Relaxed structures from a DFT study of Sb on Se's site in Zn4SeS3 (P-43m)

They can include metastable forms and reference structures, such as a clean host or a free molecule. Learned potentials proposed many of the starting structures, and made any amorphous part.

A periodic cell (S36SbSe11Zn48, charge +1, atomic moments summing to 1.2 μB), relaxed in r2SCAN:
96
Lattice="5.4591 10.9182 5.4591 5.4591 5.4591 -10.9182 -5.4591 10.9182 -5.4591" pbc="T T T"
S 0.011 13.636 -13.63
Zn 1.406 14.986 -12.304
Se -0.014 10.942 -10.916
S 2.727 13.639 -10.923
Se 0.005 16.383 -10.919
S 2.72 19.112 -10.932
Se 5.466 21.842 -10.907
Zn 6.82 17.791 -9.551
Zn 4.05 9.514 -9.544
Zn 1.406 12.322 -9.513
Zn -1.397 14.992 -9.515
Zn 4.048 14.97 -9.53
Zn 1.404 17.784 -9.516
Zn 4.035 20.439 -9.531
S 2.704 5.486 -8.188
S 5.467 8.178 -8.214
S -2.703 10.946 -8.191
S 2.725 10.909 -8.2
S 5.443 13.641 -8.2
S 0.01 13.664 -8.193
S 2.728 16.381 -8.201
S 8.118 16.38 -8.241
S 5.437 19.123 -8.207
S 2.712 21.849 -8.201
Zn 1.393 9.513 -6.877
Zn 6.863 9.526 -6.879
Zn -1.356 12.337 -6.85
Zn 4.043 12.317 -6.878
Zn 1.406 14.997 -6.859
Zn 6.815 14.999 -6.887
Zn 4.043 17.788 -6.883
Zn 9.37 17.813 -6.925
Zn 1.381 20.437 -6.873
Zn 6.818 20.472 -6.89
Zn 4.082 6.868 -6.849
Zn 4.028 23.227 -6.85
S 2.725 2.737 -5.45
S 2.726 8.185 -5.474
Se 0.024 10.922 -5.455
Se 5.444 10.908 -5.488
S 2.722 13.647 -5.472
S -2.705 13.668 -5.466
S 8.161 13.656 -5.477
Se 0.01 16.393 -5.454
Se 5.428 16.382 -5.473
S 2.718 19.115 -5.469
S 8.13 19.153 -5.476
Se 0.018 5.457 -5.444
S -2.666 8.157 -5.43
Zn 4.049 9.513 -4.075
Zn 6.814 12.299 -4.065
Zn 4.044 14.97 -4.078
Zn 1.41 17.785 -4.058
Zn 6.826 17.793 -4.099
Zn 4.066 20.423 -4.087
Zn 1.421 6.859 -4.046
Zn -1.344 9.519 -4.041
Zn 1.415 12.322 -4.048
Zn -1.375 14.997 -4.05
Zn -3.875 12.361 -3.942
Zn 9.366 14.832 -3.907
S -2.719 5.472 -2.721
S 2.742 5.46 -2.713
S 0.032 8.182 -2.711
S 5.453 8.193 -2.74
S -2.658 10.891 -2.675
S 2.739 10.915 -2.731
S 5.446 13.65 -2.739
S 0.013 13.658 -2.726
S -2.715 16.393 -2.726
S 2.733 16.386 -2.736
S 0.004 19.135 -2.708
S 5.448 19.107 -2.738
Zn 1.591 20.311 -1.476
Zn 1.381 4.06 -1.414
Zn -1.376 6.861 -1.386
Zn 4.069 6.872 -1.389
Zn 1.426 9.523 -1.386
Zn -1.365 12.332 -1.373
Zn 4.044 12.317 -1.398
Zn 1.409 14.996 -1.401
Zn 6.835 14.955 -1.388
Zn 4.094 17.739 -1.409
Zn -1.381 17.778 -1.382
Sb -0.007 0.026 -0.01
Se 0.011 5.458 0.01
S 2.748 8.194 0.017
Se -0.002 10.901 -0.004
Se 5.461 10.929 -0.002
S 2.721 13.656 -0.006
Zn 1.408 6.864 1.404
Zn 4.055 9.551 1.403
Zn 6.838 12.331 1.409
Zn 4.04 14.98 1.39
Zn 1.415 17.768 1.412
S 5.434 13.66 2.722

A periodic cell (S36SbSe11Zn48, charge +3), relaxed in r2SCAN:
96
Lattice="5.4591 10.9182 5.4591 5.4591 5.4591 -10.9182 -5.4591 10.9182 -5.4591" pbc="T T T"
S 2.708 10.953 -13.646
Zn 4.065 12.322 -12.281
Zn 1.356 14.943 -12.286
Zn 4.074 23.258 -12.265
Se -0.004 10.914 -10.878
Se 5.45 10.878 -10.896
S 2.729 13.643 -10.916
Se 0.001 16.347 -10.878
S 2.753 19.036 -10.907
Se 5.443 21.807 -10.904
Sb 4.869 6.28 -10.395
Zn 4.036 9.523 -9.528
Zn 1.438 12.315 -9.504
Zn 6.838 12.327 -9.51
Zn -1.391 14.924 -9.496
Zn 4.041 14.977 -9.515
Zn 1.377 17.752 -9.476
Zn 4.05 20.397 -9.504
Zn 6.79 23.258 -9.53
S 5.33 7.794 -8.402
S 2.732 10.858 -8.186
S -2.736 10.954 -8.164
S 0.038 13.625 -8.184
S 5.454 13.646 -8.19
S 2.73 16.367 -8.183
S 5.437 19.036 -8.189
S 0.002 19.096 -8.181
S 2.726 21.809 -8.195
S 5.414 24.59 -8.19
Zn 6.607 20.634 -7.1
Zn -1.314 12.295 -6.859
Zn 4.054 12.312 -6.888
Zn 1.382 20.431 -6.871
Zn 4.034 23.214 -6.868
Zn 1.385 9.483 -6.843
Zn 6.815 14.945 -6.813
Zn 1.431 14.955 -6.842
Zn 4.005 17.753 -6.819
Zn 3.914 6.698 -6.721
Zn 7.173 9.771 -6.585
Se 5.437 10.898 -5.464
S 2.736 13.608 -5.461
S -2.604 13.743 -5.516
Se 0.05 16.409 -5.477
S 2.707 19.123 -5.451
Se -0.041 5.515 -5.432
S -2.753 8.212 -5.421
S 2.728 8.191 -5.443
Se 0.022 10.902 -5.442
S 8.186 13.666 -5.422
Se 5.404 16.342 -5.446
S 2.741 24.524 -5.439
S 8.324 18.746 -5.336
Zn -1.331 9.494 -4.051
Zn 1.417 17.776 -4.051
Zn 4.029 20.426 -4.074
Zn 1.419 6.854 -4.038
Zn 4.065 9.484 -4.029
Zn 1.428 12.297 -4.048
Zn 6.848 12.312 -4.032
Zn 4.023 14.94 -4.038
Zn -1.275 15.039 -4.049
Zn -3.511 12.591 -3.853
Zn 9.335 14.995 -3.88
Zn 6.689 17.622 -3.897
S 0.068 2.857 -2.872
S 2.753 5.45 -2.741
S 0.002 8.149 -2.711
S -2.691 10.856 -2.703
S 2.725 10.88 -2.726
S 0.014 13.627 -2.731
S 5.403 13.588 -2.716
S -2.685 16.401 -2.745
S 2.712 16.374 -2.716
S -0.024 19.125 -2.71
S 5.409 19.128 -2.713
S 7.97 16.284 -2.52
Zn 1.632 20.214 -1.628
Zn 1.417 4.109 -1.405
Zn 4.068 6.844 -1.41
Zn 1.412 9.475 -1.41
Zn -1.323 12.289 -1.382
Zn 4.023 12.272 -1.39
Zn 1.389 14.967 -1.403
Zn 4.032 17.769 -1.399
Zn 6.69 14.84 -1.256
S 2.727 8.148 0.001
Se 0.019 10.868 0.001
Se 5.449 10.899 -0.003
S 2.712 13.636 0.004
Zn 4.056 9.493 1.346
Zn 6.864 12.28 1.348
Zn 3.986 15.063 1.325
Zn 1.387 12.293 1.357
S 2.72 10.865 2.716
Zn 3.932 12.571 3.529

A periodic cell (S36SbSe11Zn48, atomic moments summing to 0.6 μB), relaxed in r2SCAN:
96
Lattice="5.4591 10.9182 5.4591 5.4591 5.4591 -10.9182 -5.4591 10.9182 -5.4591" pbc="T T T"
Zn 1.474 17.76 -14.836
S -0.006 13.653 -13.639
Zn 4.059 12.289 -12.317
Zn 1.395 14.971 -12.305
Se 0.016 10.923 -10.936
Se 5.463 10.906 -10.909
S 2.727 13.627 -10.919
Se 0.005 16.377 -10.907
Se 5.452 16.354 -10.923
S 2.734 19.122 -10.907
Zn 4.057 9.496 -9.53
Zn 1.407 12.308 -9.51
Zn -1.41 14.97 -9.529
Zn 4.045 14.96 -9.528
Zn 1.41 17.783 -9.511
Zn 4.061 20.466 -9.515
S -2.65 10.931 -8.251
S 5.468 8.215 -8.152
S 2.727 10.901 -8.19
S -0.001 13.643 -8.198
S 5.444 13.63 -8.193
S 2.729 16.371 -8.197
S 5.448 19.115 -8.203
S 2.726 21.846 -8.181
S 2.663 5.498 -8.111
Zn 1.384 9.509 -6.868
Zn 4.044 12.303 -6.866
Zn 1.393 14.964 -6.88
Zn 6.839 14.968 -6.872
Zn 9.388 17.745 -6.942
Zn 4.064 17.767 -6.881
Zn 1.387 20.432 -6.866
Zn 6.851 20.44 -6.881
Zn 4.077 6.875 -6.831
Zn 6.87 9.551 -6.837
Zn -1.383 12.318 -6.84
Zn 4.061 23.232 -6.841
S 2.723 13.642 -5.466
S 8.194 13.67 -5.453
Se -0.004 16.361 -5.48
Se 5.46 16.374 -5.462
S 2.734 19.097 -5.485
S 8.161 19.123 -5.475
Se -0.008 5.45 -5.436
S 2.716 8.19 -5.449
Se 0.006 10.913 -5.449
Se 5.454 10.931 -5.443
S -2.731 13.633 -5.433
Zn -1.397 9.495 -4.074
Zn 4.043 9.516 -4.065
Zn 4.053 14.968 -4.075
Zn 1.406 17.756 -4.094
Zn 6.855 17.788 -4.069
Zn 4.09 20.412 -4.104
Zn 1.407 6.848 -4.045
Zn 1.403 12.322 -4.049
Zn 6.863 12.325 -4.047
Zn -1.396 14.992 -4.049
Zn 9.403 14.99 -3.925
S 0.02 19.088 -2.774
S 2.721 5.434 -2.722
S -0.004 8.168 -2.727
S 5.451 8.187 -2.735
S -2.663 10.89 -2.663
S 2.723 10.916 -2.726
S 5.445 13.642 -2.727
S 0.009 13.663 -2.723
S -2.716 16.396 -2.716
S 2.735 16.376 -2.747
S 5.452 19.1 -2.733
Zn 1.492 20.434 -1.5
Zn 1.383 4.029 -1.388
Zn 4.05 6.844 -1.414
Zn 1.389 9.502 -1.414
Zn -1.372 12.336 -1.372
Zn 4.044 12.308 -1.391
Zn 1.406 15.007 -1.399
Zn 6.82 14.952 -1.367
Zn 4.079 17.75 -1.404
Zn -1.37 17.808 -1.399
S 2.723 8.172 -0.017
Se 5.462 10.919 0.001
S 8.183 13.642 0
S 2.719 13.656 -0.009
Se 0.004 16.4 0.002
S 2.762 19.088 -0.026
Sb 0.018 21.836 -0.027
Zn 1.407 6.854 1.406
Zn 4.059 9.5 1.376
Zn 1.363 12.328 1.361
Zn 6.863 12.314 1.417
Zn 4.039 14.971 1.402
Zn 1.406 17.809 1.382
S 2.654 10.884 2.648
S 5.438 13.637 2.73
S 2.716 16.386 2.716

A periodic cell (S36SbSe11Zn48, charge +2, atomic moments summing to 0.6 μB), relaxed in r2SCAN:
96
Lattice="5.4591 10.9182 5.4591 5.4591 5.4591 -10.9182 -5.4591 10.9182 -5.4591" pbc="T T T"
Zn 1.587 18.01 -14.781
S 2.72 10.976 -13.651
S 2.687 16.347 -13.684
Zn 4.064 12.362 -12.31
Zn 1.36 14.96 -12.293
Zn 4.035 17.76 -12.339
S 2.637 8.303 -10.864
Se -0.012 10.977 -10.916
S 2.735 13.673 -10.91
Se -0.016 16.376 -10.911
Se 5.45 16.352 -10.923
S 2.716 19.088 -10.929
Zn 6.54 18.126 -9.831
Zn 4.058 9.59 -9.505
Zn 1.415 12.336 -9.509
Zn -1.419 14.981 -9.517
Zn 4.051 14.979 -9.476
Zn 1.381 17.775 -9.511
Zn 4 20.448 -9.516
S 5.402 8.171 -8.204
S 2.734 10.949 -8.173
S -0.013 13.649 -8.206
S 5.501 13.674 -8.175
S 2.716 16.375 -8.191
S 5.436 19.14 -8.151
S 5.432 24.58 -8.202
S 2.714 21.801 -8.138
Zn 9.321 18.335 -7.042
Zn 1.395 9.524 -6.874
Zn 6.841 9.507 -6.855
Zn -1.372 12.287 -6.893
Zn 4.073 12.347 -6.853
Zn 1.387 14.956 -6.882
Zn 4.046 17.737 -6.862
Zn 6.812 20.556 -6.876
Zn 4.029 23.25 -6.861
Zn 4.02 6.828 -6.828
Zn 1.379 20.393 -6.835
Zn 6.871 14.871 -6.721
Sb 10.498 16.128 -5.876
Se -0.005 5.512 -5.463
S 2.71 8.191 -5.47
Se 0.005 10.921 -5.468
Se 5.429 10.888 -5.474
S -2.749 13.625 -5.508
S 2.725 13.65 -5.469
Se -0.014 16.345 -5.49
Se 5.473 16.364 -5.467
S 2.745 19.075 -5.466
S 8.158 13.48 -5.395
Zn -1.388 9.509 -4.101
Zn 4.038 9.498 -4.073
Zn 1.41 12.315 -4.07
Zn 4.082 14.934 -4.077
Zn -1.39 14.963 -4.078
Zn 1.467 17.665 -4.119
Zn 4.094 20.416 -4.113
Zn 1.405 6.878 -4.045
Zn 6.798 12.207 -3.991
Zn 6.818 17.751 -4.04
Zn 9.32 14.898 -3.932
S 0.05 2.835 -2.806
S 0.062 18.933 -2.763
S 2.782 21.837 -2.801
S 2.739 5.49 -2.723
S -0.003 8.215 -2.728
S 5.446 8.19 -2.732
S 2.726 10.912 -2.74
S -0.012 13.626 -2.739
S 5.449 13.614 -2.711
S -2.744 16.335 -2.747
S 2.776 16.339 -2.742
S 8.11 16.38 -2.671
S 5.454 19.119 -2.744
Zn 1.516 20.355 -1.592
Zn 1.403 14.982 -1.453
Zn 1.415 4.128 -1.394
Zn 4.062 6.884 -1.385
Zn 1.428 9.516 -1.414
Zn 4.055 12.272 -1.408
Zn 6.799 14.957 -1.359
Zn -1.397 17.683 -1.398
Zn 4.054 17.788 -1.426
Se 0 5.486 0.001
S 2.737 8.213 0.037
Se 5.448 10.901 0.019
S 2.767 13.677 -0.015
S 8.168 13.658 0.001
Se 0.01 16.324 0.011
S 2.713 19.119 -0.027
Zn 1.412 6.86 1.413
Zn 4.191 9.401 1.408
Zn 6.875 12.288 1.367
Zn 4.04 15.089 1.37
Zn 1.365 17.794 1.365
S 3.229 10.697 3.228

A periodic cell (S36SbSe11Zn48, charge +5), relaxed in r2SCAN:
96
Lattice="5.4591 10.9182 5.4591 5.4591 5.4591 -10.9182 -5.4591 10.9182 -5.4591" pbc="T T T"
S 2.697 11.007 -13.61
S 0.031 13.662 -13.635
Zn 1.408 15.001 -12.266
Zn 4.085 17.781 -12.288
S 2.715 8.218 -10.905
Se 0.041 10.929 -10.885
S -2.691 13.665 -10.913
S 2.746 13.678 -10.905
Se 0.015 16.385 -10.901
S 2.731 19.106 -10.931
Zn 6.581 17.999 -9.648
Zn 4.003 20.467 -9.553
Zn 4.12 9.603 -9.467
Zn 1.437 12.351 -9.503
Zn -1.346 14.983 -9.499
Zn 4.048 15.006 -9.496
Zn 1.418 17.779 -9.522
Zn 6.823 23.251 -9.548
S 2.753 5.49 -8.183
S 0.02 8.201 -8.164
S 5.449 8.174 -8.203
S 2.736 10.917 -8.196
S 5.465 13.645 -8.218
S 0.031 13.662 -8.184
S 2.734 16.397 -8.188
S 0.016 19.121 -8.202
S 5.389 19.18 -8.155
S 2.745 21.883 -8.191
S -2.678 10.93 -8.143
Zn 1.55 20.316 -6.999
Zn 4.048 12.323 -6.88
Zn 1.422 14.996 -6.862
Zn 4.018 17.774 -6.861
Zn 6.811 20.508 -6.92
Zn 4.088 6.86 -6.802
Zn 1.448 9.519 -6.843
Zn 6.876 9.536 -6.846
Zn -1.284 12.337 -6.835
Zn 4.102 23.215 -6.83
Zn 6.692 14.833 -6.73
Sb 9.761 17.558 -6.446
S 2.76 8.196 -5.455
Se 0.049 10.917 -5.46
Se 5.469 10.935 -5.492
S -2.723 13.621 -5.482
S 2.752 13.666 -5.481
S 8.236 13.663 -5.487
Se 0.011 16.379 -5.465
Se 5.462 16.418 -5.475
Se 0.072 5.474 -5.434
S -2.692 8.185 -5.42
S 2.744 19.129 -5.434
Zn -1.332 9.548 -4.066
Zn 4.101 9.527 -4.086
Zn 1.439 12.34 -4.098
Zn 6.848 12.29 -4.086
Zn -1.359 14.992 -4.061
Zn 4.054 14.987 -4.102
Zn 1.421 17.744 -4.099
Zn 4.121 20.429 -4.069
Zn 1.445 6.916 -4.025
Zn 6.788 17.738 -3.993
Zn -3.769 12.564 -3.771
Zn 9.277 14.721 -3.775
S 2.74 10.915 -2.767
S 0.003 13.619 -2.755
S 5.515 13.706 -2.778
S 2.773 5.479 -2.745
S 0.026 8.217 -2.722
S -2.701 10.891 -2.716
S -2.719 16.364 -2.745
S 2.777 16.406 -2.747
S 0.024 19.089 -2.685
Zn 4.12 12.315 -1.644
Zn 1.289 15.107 -1.594
Zn 1.706 20.171 -1.626
Zn -1.382 6.943 -1.389
Zn 4.108 6.874 -1.408
Zn 1.44 9.536 -1.417
Zn 6.88 14.969 -1.377
Zn -1.398 17.708 -1.399
Zn 4.111 17.765 -1.384
Zn 1.572 4.246 -1.269
Se 5.503 10.9 -0.051
Se -0.008 5.486 -0.018
S 2.731 8.182 -0.008
Se 0.025 10.896 0
S 2.736 13.694 -0.037
Se 0.014 16.359 -0.001
Zn 4.049 12.316 1.244
Zn 4.157 9.33 1.326
Zn 7.058 12.232 1.328
Zn 3.925 15.25 1.322
Zn 1.418 6.851 1.411
S 2.801 11.015 2.773
S 5.385 13.6 2.763

A periodic cell (S36SbSe11Zn48, charge +4, atomic moments summing to 0.5 μB), relaxed in r2SCAN:
96
Lattice="5.4591 10.9182 5.4591 5.4591 5.4591 -10.9182 -5.4591 10.9182 -5.4591" pbc="T T T"
S 2.712 10.973 -13.638
Zn 4.055 12.364 -12.305
Zn 1.382 14.983 -12.303
Zn 4.078 17.762 -12.281
Zn 4.04 23.131 -12.314
S -2.649 13.659 -10.963
Se 0.05 10.907 -10.922
Se 5.43 10.904 -10.94
S 2.713 13.66 -10.924
Se 5.471 16.333 -10.904
Se 0.021 16.376 -10.899
S 2.728 19.095 -10.919
Se 5.46 21.801 -10.891
Zn 6.6 17.954 -9.625
Zn 4.101 9.546 -9.475
Zn 1.421 12.325 -9.508
Zn 6.845 12.274 -9.528
Zn -1.362 14.982 -9.504
Zn 4.008 14.982 -9.509
Zn 1.408 17.775 -9.504
Zn 4.006 20.438 -9.517
Zn 6.821 23.248 -9.538
S 5.446 24.637 -8.257
S 5.44 8.14 -8.192
S -0.026 8.218 -8.163
S -2.708 10.949 -8.186
S 2.726 10.894 -8.2
S 0.01 13.638 -8.192
S 5.415 13.604 -8.234
S 2.715 16.374 -8.174
S 2.734 21.856 -8.171
S 2.704 5.478 -8.144
S 8.25 16.377 -8.063
S 5.395 19.134 -8.133
Zn 4.026 12.296 -6.861
Zn 1.396 14.966 -6.86
Zn 1.496 20.344 -6.941
Zn 6.865 20.45 -6.92
Zn 4.129 23.229 -6.883
Zn 4.065 6.835 -6.786
Zn 1.424 9.513 -6.843
Zn 6.858 9.512 -6.84
Zn -1.322 12.307 -6.845
Zn 4.003 17.749 -6.834
Zn 6.65 14.786 -6.743
Sb 9.62 17.172 -6.106
Se 0.049 5.502 -5.492
S 2.74 8.19 -5.454
Se 0.028 10.907 -5.455
Se 5.447 10.904 -5.479
S -2.722 13.63 -5.493
S 2.729 13.642 -5.465
S 8.171 13.589 -5.489
Se -0.008 16.369 -5.467
Se 5.44 16.381 -5.452
S -2.719 8.199 -5.426
S 8.169 19.037 -5.401
S 2.721 19.111 -5.42
Zn -1.341 9.531 -4.056
Zn 4.069 9.508 -4.072
Zn 1.416 12.318 -4.075
Zn 6.822 12.262 -4.051
Zn -1.368 14.976 -4.058
Zn 4.036 14.961 -4.071
Zn 1.403 17.72 -4.076
Zn 4.099 20.45 -4.084
Zn 1.429 6.877 -4.047
Zn 6.754 17.741 -3.962
Zn 9.266 14.852 -3.936
Zn -3.772 12.566 -3.802
S 0.049 2.777 -2.811
S 2.751 5.461 -2.738
S 0.01 8.181 -2.728
S 5.461 8.194 -2.725
S -2.712 10.892 -2.726
S 2.718 10.895 -2.749
S -0.001 13.613 -2.728
S 5.467 13.652 -2.742
S -2.744 16.341 -2.747
S 2.746 16.37 -2.716
S 0.008 19.067 -2.671
Zn 1.695 20.19 -1.648
Zn 4.072 12.279 -1.541
Zn 1.329 15.028 -1.482
Zn 1.468 4.142 -1.356
Zn 4.073 6.854 -1.409
Zn 1.407 9.505 -1.423
Zn 6.851 14.936 -1.374
Zn 4.068 17.774 -1.393
S 2.71 8.167 0.001
Se 5.476 10.908 0.005
S 2.766 13.653 0.034
Zn 4.139 9.328 1.346
Zn 7.01 12.37 1.353
Zn 4.104 15.195 1.42
Zn 4.08 12.317 1.485

A periodic cell (S36SbSe11Zn48, charge +3), relaxed in r2SCAN:
96
Lattice="5.4591 10.9182 5.4591 5.4591 5.4591 -10.9182 -5.4591 10.9182 -5.4591" pbc="T T T"
S 2.705 10.972 -13.634
S 2.722 21.792 -13.643
Zn 4.048 12.361 -12.297
Zn 1.345 14.98 -12.329
Zn 4.083 17.765 -12.272
Zn 4.026 23.139 -12.255
Se 0.069 10.921 -10.978
S -2.605 13.671 -10.997
Se 5.42 10.896 -10.929
S 2.703 13.672 -10.932
Se 0.029 16.39 -10.891
S 2.745 19.082 -10.89
Se 5.473 21.794 -10.86
Zn 6.61 17.941 -9.616
Zn 4.084 9.502 -9.484
Zn 1.417 12.316 -9.519
Zn 6.841 12.259 -9.512
Zn -1.363 14.997 -9.507
Zn 4.006 14.973 -9.504
Zn 1.405 17.779 -9.485
Zn 4.028 20.417 -9.482
Zn 6.81 23.298 -9.509
S 5.407 24.727 -8.339
S 5.45 8.131 -8.178
S -0.027 8.262 -8.204
S 2.733 10.892 -8.208
S -2.708 10.971 -8.215
S 0.012 13.633 -8.193
S 5.418 13.604 -8.224
S 2.72 16.368 -8.166
S 2.671 5.458 -8.099
S 5.434 19.109 -8.096
S 2.74 21.821 -8.142
S 8.356 16.313 -7.938
Zn 4.165 23.282 -6.965
Zn 1.421 9.522 -6.853
Zn 4.043 12.276 -6.857
Zn 1.405 14.939 -6.854
Zn 1.472 20.343 -6.891
Zn 6.948 20.393 -6.859
Zn 4.042 6.811 -6.794
Zn 6.869 9.494 -6.817
Zn -1.328 12.306 -6.848
Zn 4.033 17.709 -6.811
Zn 6.677 14.75 -6.713
Sb 9.87 17.07 -6.011
Se 0.04 5.566 -5.548
S 2.73 8.189 -5.459
Se 5.447 10.882 -5.464
S -2.714 13.646 -5.495
S 2.737 13.62 -5.458
Se 0.006 16.35 -5.457
S -2.725 8.226 -5.441
Se 0.031 10.917 -5.448
S 8.139 13.54 -5.429
Se 5.464 16.355 -5.421
S 8.252 18.927 -5.371
S 2.738 19.095 -5.417
Zn 9.334 15.149 -4.208
Zn -1.342 9.535 -4.054
Zn 4.057 9.492 -4.076
Zn 1.423 12.311 -4.051
Zn 4.056 14.926 -4.057
Zn 1.421 17.705 -4.07
Zn 4.104 20.492 -4.128
Zn 1.426 6.868 -4.045
Zn 6.821 12.23 -4.01
Zn -1.365 14.975 -4.044
Zn 6.788 17.74 -3.928
Zn -3.781 12.56 -3.824
S 0.134 2.932 -2.991
S 2.755 5.466 -2.725
S 0.006 8.18 -2.719
S 5.452 8.199 -2.708
S -2.709 10.901 -2.719
S 2.719 10.877 -2.731
S 0.011 13.617 -2.71
S 5.446 13.609 -2.709
S 2.751 16.352 -2.714
S 0.021 19.033 -2.651
Zn 1.673 20.238 -1.655
Zn 4.057 12.246 -1.483
Zn 1.344 15.027 -1.454
Zn 1.421 4.115 -1.376
Zn 4.079 6.851 -1.381
Zn 1.424 9.473 -1.403
Zn 6.841 14.924 -1.377
Zn 4.059 17.827 -1.444
S 2.724 8.16 0.038
Se 0.022 10.86 0.024
Se 5.454 10.903 0.055
S 2.775 13.624 0.068
Zn 7.029 12.4 1.297
Zn 4.088 15.266 1.346
Zn 4.12 9.336 1.423
Zn 4.096 12.348 1.678

A periodic cell (S18SbSe5Zn24, charge +2, atomic moments summing to 0.6 μB), relaxed in r2SCAN:
48
Lattice="-5.4591 -5.4591 5.4591 -5.4591 5.4591 5.4591 -5.4591 0 -10.9182" pbc="T T T"
Zn -6.91 -1.419 -8.887
S -8.33 0.034 -7.988
Zn -9.607 -1.407 -6.69
Zn -6.904 1.413 -6.744
S -8.261 -2.805 -5.391
Se -5.501 -0.039 -5.448
S -8.236 2.751 -5.381
Zn -6.852 -1.435 -4.012
Zn -9.518 1.359 -4.017
Zn -9.377 -3.911 -3.728
S -2.73 0.028 -2.892
S -10.993 -2.742 -2.668
S -13.594 -0.04 -2.672
S -8.195 -0.041 -2.716
S -5.455 2.711 -2.689
S -10.877 2.626 -2.554
Zn -4.003 -1.35 -1.513
Zn -6.837 -4.027 -1.365
Zn -9.537 -1.382 -1.374
Zn -6.843 1.342 -1.397
Zn -9.486 4.024 -1.289
Zn -12.316 1.325 -1.247
Se -5.423 -0.091 -0.054
S -8.2 -2.726 -0.009
S -8.141 2.674 0.019
Se -10.906 -0.052 0.087
Zn -9.598 -4.013 1.332
Zn -4.028 1.275 1.307
Zn -6.807 4.036 1.324
Zn -6.888 -1.375 1.36
Zn -9.484 1.376 1.421
Zn -12.312 -1.424 1.462
S -5.388 2.643 2.553
S -10.875 2.702 2.744
S -5.456 -2.691 2.756
S -13.645 -0.042 2.808
S -8.146 0.006 2.758
Zn -7.06 -3.912 3.85
Zn -4.005 3.888 3.912
Zn -9.492 -1.402 4.04
Zn -6.746 1.417 3.968
S -7.685 3.175 5.292
Sb -5.88 5.011 5.331
Se -10.851 0.031 5.438
S -8.187 -2.756 5.459
Se -5.526 0.038 5.527
Zn -6.861 -1.431 6.845
Zn -9.74 1.135 7.185

A periodic cell (S18SbSe5Zn24, charge +2, atomic moments summing to 0.6 μB), relaxed in r2SCAN:
48
Lattice="-5.4591 -5.4591 5.4591 -5.4591 5.4591 5.4591 -5.4591 0 -10.9182" pbc="T T T"
Zn -6.846 1.359 -6.852
Zn -9.57 -1.409 -6.792
S -8.145 -2.705 -5.478
Se -5.452 -0.023 -5.456
S -8.172 2.71 -5.461
Sb -10.82 5.332 -5.336
Zn -12.267 -1.412 -4.084
Zn -9.51 1.383 -4.06
Zn -6.841 -1.376 -4.025
Zn -9.334 -3.864 -3.905
S -10.922 2.774 -2.784
S -10.923 -2.733 -2.702
S -2.756 -0.066 -2.714
S -8.201 -0.005 -2.724
S -5.463 2.703 -2.714
Zn -14.821 -1.449 -1.541
Zn -6.864 -4.053 -1.389
Zn -9.5 -1.382 -1.359
Zn -4.127 -1.441 -1.377
Zn -12.305 1.397 -1.418
Zn -6.873 1.383 -1.385
Zn -9.524 4.029 -1.376
S -8.198 -2.755 0.016
Se -10.93 0.006 -0.006
Se -5.481 -0.026 0.022
S -8.208 2.703 0.004
Zn -9.544 -4.067 1.399
Zn -12.281 -1.44 1.388
Zn -6.889 -1.416 1.411
Zn -9.526 1.379 1.413
Zn -4.107 1.364 1.425
Zn -6.875 4.018 1.382
Zn -1.651 -1.444 1.491
S -13.659 -0.042 2.722
S -8.196 -0.021 2.745
S -10.938 2.704 2.726
S -5.474 2.73 2.738
S -5.449 -2.796 2.772
S -2.821 0 2.811
Zn -7.142 -3.87 3.857
Zn -9.544 -1.397 4.051
Zn -6.875 1.387 4.061
S -8.215 -2.748 5.509
Se -10.958 -0.033 5.455
Se -5.473 0.015 5.467
S -8.25 2.687 5.455
Zn -9.542 1.336 6.84
S -8.122 0.006 8.119

A periodic cell (S18SbSe5Zn24, charge +4, atomic moments summing to 0.5 μB), relaxed in r2SCAN:
48
Lattice="-5.4591 -5.4591 5.4591 -5.4591 5.4591 5.4591 -5.4591 0 -10.9182" pbc="T T T"
Zn -9.618 -1.476 -6.718
Zn -6.973 1.273 -6.7
S -8.094 -2.714 -5.49
Se -5.422 -0.026 -5.491
S -8.225 2.736 -5.43
Zn -6.743 -1.389 -4.041
Zn -9.55 1.382 -4.045
Zn -8.925 -3.795 -3.743
S -11.028 -3.034 -2.909
S -2.759 -0.085 -2.814
S -8.135 0.011 -2.799
S -5.43 2.685 -2.798
S -10.901 2.756 -2.75
S -13.658 0.024 -2.684
Zn -4.078 -1.425 -1.403
Zn -12.225 1.383 -1.407
Zn -6.839 1.426 -1.442
Zn -9.5 4.039 -1.395
Zn -9.136 -1.147 -1.152
Se -5.461 0.002 -0.072
S -8.175 2.703 -0.056
S -8.105 -2.796 -0.005
Se -10.878 -0.035 -0.032
Zn -9.526 -4.08 1.323
Zn -12.258 -1.436 1.344
Zn -6.805 -1.379 1.333
Zn -6.866 4.005 1.315
Zn -9.48 1.416 1.362
Zn -4.242 1.277 1.499
Zn -1.657 -1.6 1.654
S -5.391 -2.711 2.67
S -8.117 0.006 2.671
S -10.876 2.688 2.722
S -13.535 -0.085 2.769
S -5.51 2.742 2.753
S -2.873 -0.049 2.857
Zn -7.145 -3.8 3.469
Zn -9.723 -1.167 3.72
Zn -3.83 3.801 3.813
Zn -12.187 1.352 4.094
Zn -6.872 1.379 4.083
S -8.172 2.745 5.445
Se -10.83 -0.078 5.488
Se -5.496 -0.005 5.495
S -8.037 -3.008 5.565
Sb -6.159 -4.532 6.124
Zn -9.478 1.379 6.81
Zn -6.887 -1.295 6.885
